Relaxed point defects in Zn2GeSiP4 (I-4)

Each is one defect in a periodic cell, named by the atoms that it adds and removes. Nearby atoms may have rearranged, and its site needn't be the most stable one. Unless it was free, the lattice is the bulk crystal's, which may come from another functional.

Zn in place of one Si atom (Ge6P24Si5Zn13, charge -2), relaxed in r2SCAN:
48
Lattice="2.7064 -8.1193 -5.2975 2.7064 8.1193 -5.2975 8.1193 -2.7064 5.2975" pbc="T T T"
Zn 5.414 -0.004 -10.584
Zn 5.454 -2.725 -7.98
Si 8.123 -0.032 -7.949
Zn 5.392 2.701 -7.92
P 6.819 -1.331 -6.656
P 4.045 -4.12 -6.646
P 4.027 1.274 -6.621
Ge 5.411 -5.473 -5.297
Zn 2.725 -2.698 -5.296
Zn 8.167 -2.72 -5.285
Ge 5.478 -0.006 -5.291
Zn 8.104 2.658 -5.317
Ge 5.349 5.411 -5.297
P 6.744 1.351 -3.981
P 4.079 4.042 -4
P 4.096 -6.811 -3.904
P 6.693 -4.026 -3.949
P 12.146 -4.025 -3.903
P 4.125 -1.373 -3.942
P 9.555 -1.385 -3.922
Zn 8.133 -5.413 -2.68
Si 5.399 -2.715 -2.654
Zn 8.102 -0.001 -2.695
Si 10.8 2.708 -2.659
Si 10.847 -2.704 -2.645
Zn 2.704 0.025 -2.627
Zn 5.413 2.704 -2.648
Zn 8.123 5.384 -2.599
P 9.53 -9.403 -1.363
P 6.754 -6.837 -1.385
P 9.507 -3.997 -1.36
P 1.296 -1.396 -1.391
P 6.725 -1.411 -1.364
P 9.47 1.42 -1.384
P 4.077 -3.992 -1.349
P 4.055 1.374 -1.312
P 6.771 4.024 -1.305
Ge 8.129 -8.121 -0.006
Ge 8.11 -2.696 -0.003
Zn 5.367 -0.011 0.008
Zn 10.816 0.046 -0.026
Ge 8.13 2.757 -0.002
P 6.808 -4.103 1.328
P 9.418 -1.3 1.341
P 6.839 1.316 1.331
P 9.415 -6.719 1.354
P 3.996 -1.356 1.368
Si 8.132 0.02 2.641

Zn in place of one Si atom (Ge6P24Si5Zn13, charge -1, atomic moments summing to 0.6 μB), relaxed in r2SCAN:
48
Lattice="2.7064 -8.1193 -5.2975 2.7064 8.1193 -5.2975 8.1193 -2.7064 5.2975" pbc="T T T"
Zn 5.416 -0.004 -10.584
Zn 5.457 -2.743 -7.956
Si 8.12 -0.026 -7.944
Zn 5.391 2.702 -7.925
P 6.826 -1.337 -6.655
P 4.047 -4.126 -6.643
P 4.023 1.28 -6.633
Ge 5.408 -5.471 -5.279
Zn 2.723 -2.698 -5.295
Zn 8.162 -2.721 -5.28
Ge 5.462 -0.011 -5.302
Ge 5.367 5.416 -5.303
P 6.701 -4.029 -3.951
P 6.744 1.379 -4.019
P 4.087 4.025 -4.024
P 4.093 -6.814 -3.903
P 12.157 -4.028 -3.904
P 4.121 -1.37 -3.948
P 9.546 -1.383 -3.927
Zn 8.132 -5.414 -2.678
Si 5.403 -2.709 -2.665
Zn 8.086 0.012 -2.674
Si 10.804 2.711 -2.663
Si 10.841 -2.709 -2.638
Zn 2.703 0.017 -2.626
Zn 5.417 2.694 -2.599
Zn 8.13 5.394 -2.605
P 9.527 -9.407 -1.359
P 6.76 -6.837 -1.386
P 4.078 -3.986 -1.368
P 9.506 -4.002 -1.361
P 1.294 -1.396 -1.389
P 6.722 -1.409 -1.366
P 9.464 1.429 -1.385
P 4.042 1.37 -1.311
P 6.788 4.031 -1.311
Ge 8.128 -8.119 -0.002
Zn 5.409 -5.436 -0.046
Ge 8.115 -2.699 0
Zn 5.371 -0.016 0.013
Zn 10.806 0.027 -0.029
Ge 8.129 2.753 0.02
P 6.803 -4.097 1.325
P 9.42 -1.302 1.342
P 6.837 1.311 1.334
P 9.418 -6.721 1.353
P 3.996 -1.35 1.369
Si 8.13 0.013 2.648

Zn in place of one Ge atom (Ge5P24Si6Zn13, charge -2), relaxed in r2SCAN:
48
Lattice="2.7064 -8.1193 -5.2975 2.7064 8.1193 -5.2975 8.1193 -2.7064 5.2975" pbc="T T T"
Zn 5.407 -0.008 -10.577
Si 8.109 -0.056 -7.952
Zn 5.459 -2.687 -7.948
Zn 5.371 2.688 -7.924
P 4.035 -4.117 -6.659
P 6.805 -1.282 -6.675
P 4.01 1.277 -6.661
Ge 5.42 -5.419 -5.299
Zn 2.729 -2.692 -5.273
Zn 8.086 -2.674 -5.332
Zn 5.412 -0.005 -5.31
Ge 10.8 0.005 -5.29
Zn 2.737 2.678 -5.328
Ge 5.422 5.389 -5.293
Zn 8.104 2.666 -5.247
P 9.488 -1.382 -3.955
P 4.122 -6.806 -3.939
P 6.702 -4.015 -3.944
P 12.101 -4.009 -3.92
P 4.131 -1.403 -3.943
P 6.691 1.379 -3.932
P 4.125 4.002 -3.945
Si 5.356 -2.716 -2.665
Zn 2.737 -0.046 -2.656
Zn 8.098 0.041 -2.656
Si 5.468 2.698 -2.669
Zn 8.111 -5.406 -2.644
Si 10.814 -2.646 -2.643
Si 10.824 2.699 -2.644
Zn 8.117 5.408 -2.644
P 6.721 -6.838 -1.369
P 9.514 -3.996 -1.36
P 6.733 -1.438 -1.374
P 4.104 1.426 -1.373
P 9.505 -9.407 -1.348
P 4.101 -4.038 -1.335
P 1.317 -1.422 -1.339
P 9.513 1.412 -1.334
P 6.724 4.016 -1.328
Ge 8.123 -2.707 -0.003
Zn 5.426 -0.004 -0.037
Ge 8.125 2.723 0
P 9.408 -6.722 1.343
P 4.032 -1.316 1.328
P 6.824 1.316 1.347
P 6.831 -4.099 1.356
P 9.426 -1.32 1.363
Si 8.126 -0.001 2.644

Zn in place of one Ge atom (Ge5P24Si6Zn13, charge -1, atomic moments summing to 0.6 μB), relaxed in r2SCAN:
48
Lattice="2.7064 -8.1193 -5.2975 2.7064 8.1193 -5.2975 8.1193 -2.7064 5.2975" pbc="T T T"
Zn 5.411 -0.002 -10.583
Zn 5.44 -2.703 -7.964
Si 8.114 -0.041 -7.958
Zn 5.385 2.694 -7.947
P 4.032 -4.111 -6.664
P 6.782 -1.282 -6.702
P 4.033 1.276 -6.689
Ge 5.419 -5.415 -5.306
Zn 2.726 -2.695 -5.273
Zn 8.073 -2.672 -5.316
Zn 5.416 -0.007 -5.254
Ge 10.805 0.005 -5.295
Zn 2.739 2.668 -5.311
Ge 5.426 5.392 -5.293
Zn 8.114 2.673 -5.248
P 4.124 -6.802 -3.951
P 9.489 -1.375 -3.959
P 4.134 3.994 -3.954
P 6.698 -4.013 -3.946
P 12.112 -4.011 -3.935
P 4.124 -1.41 -3.941
P 6.698 1.402 -3.932
Zn 8.096 0.034 -2.65
Zn 8.11 -5.406 -2.646
Si 5.359 -2.717 -2.649
Si 10.811 -2.67 -2.649
Zn 2.734 -0.046 -2.649
Si 5.46 2.703 -2.646
Si 10.828 2.7 -2.637
P 9.508 -9.409 -1.351
P 6.721 -6.83 -1.369
P 9.507 -4 -1.36
P 6.734 -1.433 -1.371
P 4.103 1.419 -1.37
P 4.097 -4.044 -1.339
P 1.32 -1.421 -1.336
P 9.507 1.405 -1.34
P 6.731 4.028 -1.329
Ge 8.123 -2.708 0.004
Zn 5.423 -0.004 -0.031
Ge 8.118 2.718 0.016
P 9.405 -6.719 1.338
P 4.032 -1.319 1.33
P 6.818 1.312 1.35
P 6.831 -4.099 1.358
P 9.429 -1.325 1.362
Si 8.126 -0.001 2.647
Zn 5.415 -2.706 2.652

Si in place of one Zn atom (Ge6P24Si7Zn11, charge +2), loosely relaxed in r2SCAN:
48
Lattice="2.7064 -8.1193 -5.2975 2.7064 8.1193 -5.2975 8.1193 -2.7064 5.2975" pbc="T T T"
Zn 5.453 -2.713 -7.939
Si 8.105 -0.054 -7.933
Zn 5.369 2.722 -7.937
P 4.02 -4.105 -6.665
P 6.788 -1.313 -6.625
P 4.031 1.301 -6.642
Ge 5.419 -5.399 -5.348
Zn 8.104 -2.745 -5.286
Ge 5.399 -0.003 -5.283
Ge 10.789 0.005 -5.252
Zn 2.719 2.715 -5.3
Zn 8.098 2.696 -5.313
Ge 5.426 5.408 -5.244
P 4.063 -6.829 -3.982
P 12.167 -3.995 -3.974
P 6.682 -4.054 -3.927
P 4.096 -1.397 -3.939
P 9.503 -1.403 -3.937
P 6.71 1.382 -3.949
P 4.116 4.016 -3.934
Zn 8.124 -5.417 -2.655
Si 5.397 -2.708 -2.654
Zn 2.723 0.033 -2.66
Si 5.423 2.692 -2.658
Si 10.769 2.71 -2.675
Zn 8.123 5.368 -2.653
Si 10.827 -2.665 -2.641
Zn 8.091 -0.008 -2.648
P 6.73 -6.836 -1.379
P 4.066 -3.989 -1.365
P 9.522 -4.012 -1.383
P 6.719 -1.419 -1.355
P 4.105 1.406 -1.353
P 9.511 1.39 -1.372
P 6.729 3.992 -1.35
P 9.541 -9.451 -1.318
P 1.291 -1.372 -1.33
Zn 10.822 -5.403 -0.009
Ge 8.131 -2.704 -0.03
Zn 5.435 0.012 0.004
Ge 8.128 2.681 -0.046
Si 10.826 5.404 -0.004
P 6.815 -4.09 1.313
P 9.435 -1.324 1.332
P 9.414 -6.706 1.354
P 4.03 -1.308 1.374
P 6.847 1.321 1.37
Si 8.172 -0.007 2.622

Si in place of one Zn atom (Ge6P24Si7Zn11, charge +1, atomic moments summing to 0.4 μB), loosely relaxed in r2SCAN:
48
Lattice="2.7064 -8.1193 -5.2975 2.7064 8.1193 -5.2975 8.1193 -2.7064 5.2975" pbc="T T T"
Zn 5.462 -2.708 -7.969
Si 8.085 -0.028 -7.962
Zn 5.366 2.716 -7.959
P 4.021 -4.101 -6.681
P 6.789 -1.302 -6.639
P 4.032 1.3 -6.641
Ge 5.409 -5.404 -5.356
Zn 8.116 -2.726 -5.299
Ge 5.4 -0.007 -5.282
Ge 10.747 0.071 -5.302
Zn 2.721 2.712 -5.289
Zn 8.104 2.7 -5.274
P 4.038 -6.836 -4.017
P 6.69 -4.042 -3.96
P 12.181 -3.976 -3.999
P 4.097 -1.406 -3.931
P 9.51 -1.381 -3.947
P 6.706 1.377 -3.932
P 4.143 4.007 -3.938
Zn 8.11 -5.41 -2.667
Si 5.407 -2.73 -2.655
Si 10.834 -2.654 -2.668
Zn 2.705 0.005 -2.637
Zn 8.1 -0.014 -2.638
Si 5.418 2.687 -2.644
Si 10.795 2.734 -2.643
Zn 8.139 5.396 -2.617
P 6.652 -6.768 -1.399
P 4.125 -4.063 -1.375
P 9.527 -4.007 -1.397
P 6.721 -1.43 -1.351
P 9.518 1.396 -1.363
P 9.524 -9.423 -1.258
P 1.312 -1.397 -1.263
P 4.102 1.39 -1.347
P 6.737 3.985 -1.344
Zn 10.814 -5.409 -0.008
Ge 2.773 -2.763 0.009
Ge 8.132 -2.715 -0.021
Zn 5.424 -0.011 0.018
Ge 8.133 2.679 -0.031
P 6.815 -4.082 1.346
P 9.435 -1.332 1.344
P 9.392 -6.691 1.368
P 4.021 -1.324 1.39
P 6.842 1.308 1.378
Si 8.154 -0.031 2.646
Si 8.112 -2.704 5.22

Ge in place of one Zn atom (Ge7P24Si6Zn11, charge +2), loosely relaxed in r2SCAN:
48
Lattice="2.7064 -8.1193 -5.2975 2.7064 8.1193 -5.2975 8.1193 -2.7064 5.2975" pbc="T T T"
Zn 5.457 -2.724 -7.938
Si 8.118 -0.051 -7.927
Zn 5.369 2.729 -7.935
P 4.021 -4.107 -6.66
P 6.788 -1.31 -6.632
P 4.033 1.299 -6.645
Ge 5.432 -5.394 -5.347
Zn 8.104 -2.735 -5.288
Ge 5.404 -0.003 -5.285
Ge 10.787 0.013 -5.253
Zn 2.716 2.709 -5.302
Zn 8.1 2.697 -5.309
Ge 5.434 5.398 -5.253
Ge 2.706 8.112 -5.297
P 4.104 -6.791 -3.944
P 6.69 -4.044 -3.927
P 12.129 -4.037 -3.939
P 4.101 -1.395 -3.941
P 9.506 -1.401 -3.939
P 6.711 1.383 -3.948
P 4.118 4.011 -3.943
Zn 8.124 -5.411 -2.652
Si 5.401 -2.705 -2.653
Zn 2.73 0.035 -2.666
Si 5.42 2.692 -2.66
Si 10.771 2.701 -2.68
Zn 8.106 5.362 -2.661
Si 10.818 -2.668 -2.635
Zn 8.095 -0.007 -2.649
P 9.498 -9.423 -1.355
P 6.731 -6.829 -1.373
P 4.075 -3.995 -1.365
P 9.516 -4.008 -1.373
P 1.326 -1.404 -1.363
P 6.723 -1.417 -1.355
P 4.108 1.403 -1.354
P 9.51 1.391 -1.368
P 6.72 3.992 -1.35
Zn 10.826 -5.4 -0.008
Ge 8.125 -2.704 -0.023
Zn 5.435 0.007 0.002
Ge 8.112 2.674 -0.047
P 9.415 -6.707 1.35
P 6.813 -4.092 1.32
P 9.43 -1.325 1.337
P 4.026 -1.309 1.366
P 6.837 1.32 1.369
Si 8.168 0 2.621

Ge in place of one Zn atom (Ge7P24Si6Zn11, charge +1, atomic moments summing to 0.5 μB), relaxed in r2SCAN:
48
Lattice="2.7064 -8.1193 -5.2975 2.7064 8.1193 -5.2975 8.1193 -2.7064 5.2975" pbc="T T T"
Zn 5.459 -2.723 -7.935
Si 8.114 -0.036 -7.947
Zn 5.373 2.705 -7.939
P 4.023 -4.104 -6.661
P 6.803 -1.304 -6.64
P 4.023 1.292 -6.634
Ge 5.41 -5.409 -5.332
Zn 8.112 -2.723 -5.285
Ge 5.415 -0.004 -5.289
Ge 10.785 0.037 -5.286
Zn 2.708 2.705 -5.288
Zn 8.114 2.691 -5.286
Ge 5.467 5.367 -5.287
P 4.093 -6.811 -3.952
P 4.109 -1.395 -3.952
P 6.691 -4.037 -3.942
P 12.094 -4.049 -3.88
P 9.518 -1.387 -3.945
P 6.713 1.382 -3.932
P 4.128 4.015 -3.95
Zn 8.116 -5.406 -2.65
Si 5.404 -2.712 -2.654
Zn 2.741 0.032 -2.679
Si 5.418 2.701 -2.654
Si 10.816 2.689 -2.666
Si 10.805 -2.679 -2.628
Zn 8.111 -0.006 -2.638
Zn 8.11 5.397 -2.649
P 9.456 -9.34 -1.377
P 6.704 -6.81 -1.374
P 4.112 -4.04 -1.367
P 9.496 -3.993 -1.357
P 1.425 -1.479 -1.4
P 6.72 -1.417 -1.351
P 4.102 1.41 -1.355
P 9.516 1.406 -1.352
P 6.726 4.005 -1.353
Ge 10.802 5.359 -0.065
Zn 10.82 -5.398 -0.016
Ge 8.103 -2.708 0.005
Zn 5.42 0.001 -0.005
Ge 8.111 2.697 -0.025
P 9.418 -6.722 1.342
P 6.816 -4.1 1.369
P 4.02 -1.319 1.35
P 9.409 -1.315 1.357
P 6.82 1.328 1.351
Si 8.133 0.027 2.623

P in place of one Si atom (Ge16P65Si15Zn32, charge +1), relaxed in r2SCAN:
128
Lattice="0 -10.8257 -10.595 -10.8257 0 -10.595 10.8257 0 -10.595" pbc="T T T"
P -1.391 -9.525 -27.847
Zn -2.719 -8.146 -26.49
P -4.129 -9.437 -25.127
P 1.279 -9.408 -25.115
P -1.277 -6.829 -25.116
P 0.001 -8.119 -23.839
P -1.291 -9.398 -22.56
P 1.29 -6.84 -22.559
P -6.736 -9.417 -22.54
P 4.103 -9.418 -22.547
P -4.102 -6.818 -22.549
P -1.326 -3.993 -22.548
Ge -2.712 -8.087 -21.186
Ge 2.711 -8.15 -21.184
Zn -0.031 -5.402 -21.192
P -9.415 -9.51 -19.834
P -3.991 -9.513 -19.849
P 1.409 -9.513 -19.824
P 6.826 -9.505 -19.838
P -6.825 -6.731 -19.837
P -1.411 -6.723 -19.824
P 3.991 -6.724 -19.849
P -4.003 -4.096 -19.834
P 1.412 -4.103 -19.849
P -1.408 -1.312 -19.835
Si -8.121 -10.822 -18.539
Si -2.7 -10.822 -18.539
Zn -5.411 -8.118 -18.547
Zn 0 -8.117 -18.536
Zn 5.412 -8.119 -18.547
Si -2.711 -5.404 -18.53
Si 2.701 -5.415 -18.539
Si 8.121 -5.417 -18.537
Zn 0.001 -2.707 -18.544
P -9.434 -6.713 -17.255
P 4.025 -4.119 -17.252
P -6.803 -9.531 -17.237
P -1.388 -9.527 -17.245
P 4.025 -9.527 -17.244
P -4.023 -6.712 -17.244
P 1.388 -6.709 -17.244
P 6.804 -6.709 -17.237
P -6.802 -4.114 -17.244
P -1.383 -4.115 -17.241
P -4.024 -1.297 -17.245
P 1.393 -1.289 -17.233
Ge 0.001 -10.821 -15.889
Zn -8.104 -8.093 -15.896
Zn -2.702 -8.117 -15.891
Zn 2.704 -8.12 -15.893
Ge -10.794 -5.408 -15.896
Ge -5.408 -5.407 -15.895
Ge -0.001 -5.417 -15.887
Ge 5.407 -5.413 -15.89
Zn -2.71 -2.71 -15.896
Zn 2.71 -2.713 -15.893
Ge -0.026 -0.004 -15.895
P -4.116 -9.433 -14.538
P 1.294 -9.433 -14.537
P -6.698 -6.799 -14.532
P -1.294 -6.804 -14.535
P 4.116 -6.803 -14.538
P -9.531 -4.014 -14.531
P -4.115 -4.024 -14.535
P 1.296 -4.024 -14.54
P 6.705 -4.021 -14.542
P -6.711 -1.389 -14.533
P -1.294 -1.398 -14.534
P 4.119 -1.39 -14.543
Zn -8.115 -5.404 -13.265
Zn -2.711 -0.007 -13.266
Zn -2.704 -10.822 -13.249
Zn 2.703 -10.822 -13.247
Si -5.403 -8.116 -13.239
Si 0.001 -8.119 -13.24
Si 5.401 -8.121 -13.24
Zn -2.702 -5.414 -13.247
Zn 2.703 -5.416 -13.248
Zn 8.11 -5.406 -13.232
Si -5.411 -2.706 -13.245
Si 0.003 -2.716 -13.24
Si 5.413 -2.705 -13.231
Zn 2.718 -0.005 -13.23
P -1.318 -9.416 -11.951
P 4.091 -4.007 -11.95
P 1.327 -1.419 -11.954
P -4.089 -6.821 -11.946
P 1.319 -6.823 -11.948
P -6.731 -4.005 -11.944
P -1.317 -4.005 -11.946
P -9.509 -1.406 -11.948
P -4.092 -1.406 -11.943
P 6.736 -1.405 -11.949
Zn -0.001 -10.821 -10.599
Ge -2.701 -8.12 -10.597
Ge 2.702 -8.119 -10.593
Zn -5.405 -5.412 -10.597
Zn 0.002 -5.417 -10.598
Zn 5.409 -5.409 -10.593
Ge -8.119 -2.701 -10.598
Ge -2.706 -2.71 -10.594
Ge 2.714 -2.711 -10.588
Ge 8.114 -2.701 -10.586
Zn -5.419 0 -10.597
Zn 0.031 -0.01 -10.597
Zn 5.418 -0.002 -10.592
P -1.411 -1.308 -9.252
P -1.412 -6.727 -9.24
P -3.999 -4.096 -9.235
P 1.409 -4.098 -9.241
P -6.827 -1.315 -9.237
P 4.003 -1.314 -9.239
Zn -0.001 -8.118 -7.958
Zn -5.414 -2.706 -7.951
Si 2.714 -5.408 -7.949
Zn 0.001 -2.705 -7.949
Zn 5.412 -2.705 -7.948
Si 2.711 -0.007 -7.935
Si 8.113 -0.002 -7.949
P -4.025 -1.293 -6.659
P -1.391 -4.124 -6.638
P 1.385 -1.297 -6.645
Zn -2.71 -2.7 -5.3
Zn 2.711 -2.703 -5.299
Ge -5.405 0.001 -5.295
Ge 5.408 -0.007 -5.298
P -1.297 -1.387 -3.947
Si -0.005 -2.695 -2.646

P in place of one Ge atom (Ge15P65Si16Zn32, charge +1), relaxed in r2SCAN:
128
Lattice="0 -10.8257 -10.595 -10.8257 0 -10.595 10.8257 0 -10.595" pbc="T T T"
P -1.325 -9.578 -27.779
P 0.004 -10.823 -26.489
Zn -2.703 -8.112 -26.472
P 1.245 -9.493 -25.191
P -4.132 -9.426 -25.141
P -1.295 -6.79 -25.137
Zn -2.716 -10.797 -23.857
Si -0.034 -8.129 -23.847
P 4.09 -9.419 -22.557
P 1.326 -6.849 -22.571
P -6.735 -9.417 -22.54
P -1.326 -9.421 -22.539
P -4.093 -6.818 -22.545
P -1.309 -4.002 -22.545
Zn 0.003 -10.822 -21.187
Zn 5.423 -10.82 -21.184
Ge -2.714 -8.113 -21.186
Ge 2.708 -8.126 -21.19
Zn 0.007 -5.42 -21.201
Ge -2.703 -2.714 -21.191
P -9.42 -9.499 -19.839
P -3.999 -9.51 -19.831
P 1.412 -9.508 -19.836
P 6.853 -9.505 -19.809
P -6.822 -6.724 -19.835
P -1.406 -6.73 -19.837
P 4 -6.727 -19.843
P -3.998 -4.094 -19.833
P 1.412 -4.091 -19.827
P -1.401 -1.32 -19.837
Si -8.128 -10.786 -18.528
Si -2.698 -10.82 -18.538
Zn -10.799 -8.105 -18.531
Zn -5.407 -8.111 -18.549
Zn 0.002 -8.12 -18.543
Zn 5.41 -8.118 -18.547
Si -2.708 -5.417 -18.542
Si 2.71 -5.414 -18.538
Zn -0.021 -2.715 -18.532
Si -2.692 -0.033 -18.527
P 4.023 -9.526 -17.252
P 6.805 -6.712 -17.251
P -6.788 -9.523 -17.241
P -1.384 -9.525 -17.244
P -9.431 -6.693 -17.237
P -4.02 -6.712 -17.244
P 1.393 -6.71 -17.248
P -6.802 -4.109 -17.244
P -1.388 -4.129 -17.236
P 4.026 -4.11 -17.249
P -4.034 -1.296 -17.243
P 1.33 -1.245 -17.187
Ge 0.002 -10.824 -15.893
Ge 5.4 -10.821 -15.894
Zn -8.116 -8.119 -15.912
Zn -2.7 -8.119 -15.893
Zn 2.707 -8.121 -15.896
Ge -5.41 -5.411 -15.9
Ge 0.004 -5.426 -15.889
Ge 5.416 -5.411 -15.88
Zn -2.706 -2.701 -15.912
Zn 2.712 -2.706 -15.876
P -1.242 -1.327 -14.598
P -4.113 -9.431 -14.535
P 1.298 -9.435 -14.541
P -6.711 -6.803 -14.534
P -1.29 -6.807 -14.534
P 4.116 -6.805 -14.539
P -9.529 -4.014 -14.534
P -4.109 -4.017 -14.536
P 1.304 -4.029 -14.541
P 6.716 -4.017 -14.538
P -6.707 -1.389 -14.535
P 4.139 -1.393 -14.545
Zn -2.699 -10.824 -13.251
Zn -2.701 -5.416 -13.251
Si 0.041 -2.69 -13.253
Zn 2.72 -0.024 -13.263
Zn 2.705 -10.822 -13.249
Si -5.408 -8.116 -13.243
Si 0.006 -8.124 -13.243
Si 5.407 -8.113 -13.234
Zn -8.118 -5.405 -13.25
Zn 2.715 -5.415 -13.242
Zn 8.119 -5.404 -13.242
Si -5.412 -2.705 -13.243
Si 5.426 -2.707 -13.234
P 1.316 -6.819 -11.952
P -1.319 -3.971 -11.978
P -4.085 -1.403 -11.961
P -1.315 -9.416 -11.948
P -4.089 -6.823 -11.944
P -6.729 -3.999 -11.944
P 4.099 -4.001 -11.95
P -9.505 -1.406 -11.948
P 1.331 -1.399 -11.944
P 6.742 -1.403 -11.945
Zn 0.004 -10.824 -10.602
Ge -2.696 -8.121 -10.594
Ge 2.71 -8.107 -10.597
Zn -5.409 -5.411 -10.599
Zn -0.002 -5.402 -10.607
Zn 5.417 -5.409 -10.595
Ge -8.123 -2.702 -10.594
Ge -2.701 -2.696 -10.596
Ge 2.72 -2.705 -10.591
Zn -5.416 0.001 -10.589
P -1.407 -6.731 -9.232
P -3.996 -4.094 -9.249
P 1.41 -4.089 -9.244
P -6.848 -1.315 -9.214
P -1.408 -1.311 -9.242
P 4.004 -1.308 -9.236
Zn -5.406 -2.704 -7.951
Zn 5.41 -2.708 -7.954
Si -2.705 -5.407 -7.945
Si 2.712 -5.402 -7.949
Zn 0.002 -2.699 -7.95
Si 2.702 0.001 -7.942
P -1.388 -4.111 -6.655
P -4.018 -1.296 -6.658
P 1.388 -1.296 -6.65
Ge 0.003 -5.394 -5.295
Zn -2.702 -2.701 -5.302
Zn 2.707 -2.701 -5.298
Ge -5.393 0.001 -5.299
P -1.293 -1.388 -3.947
Si 0 -2.698 -2.648
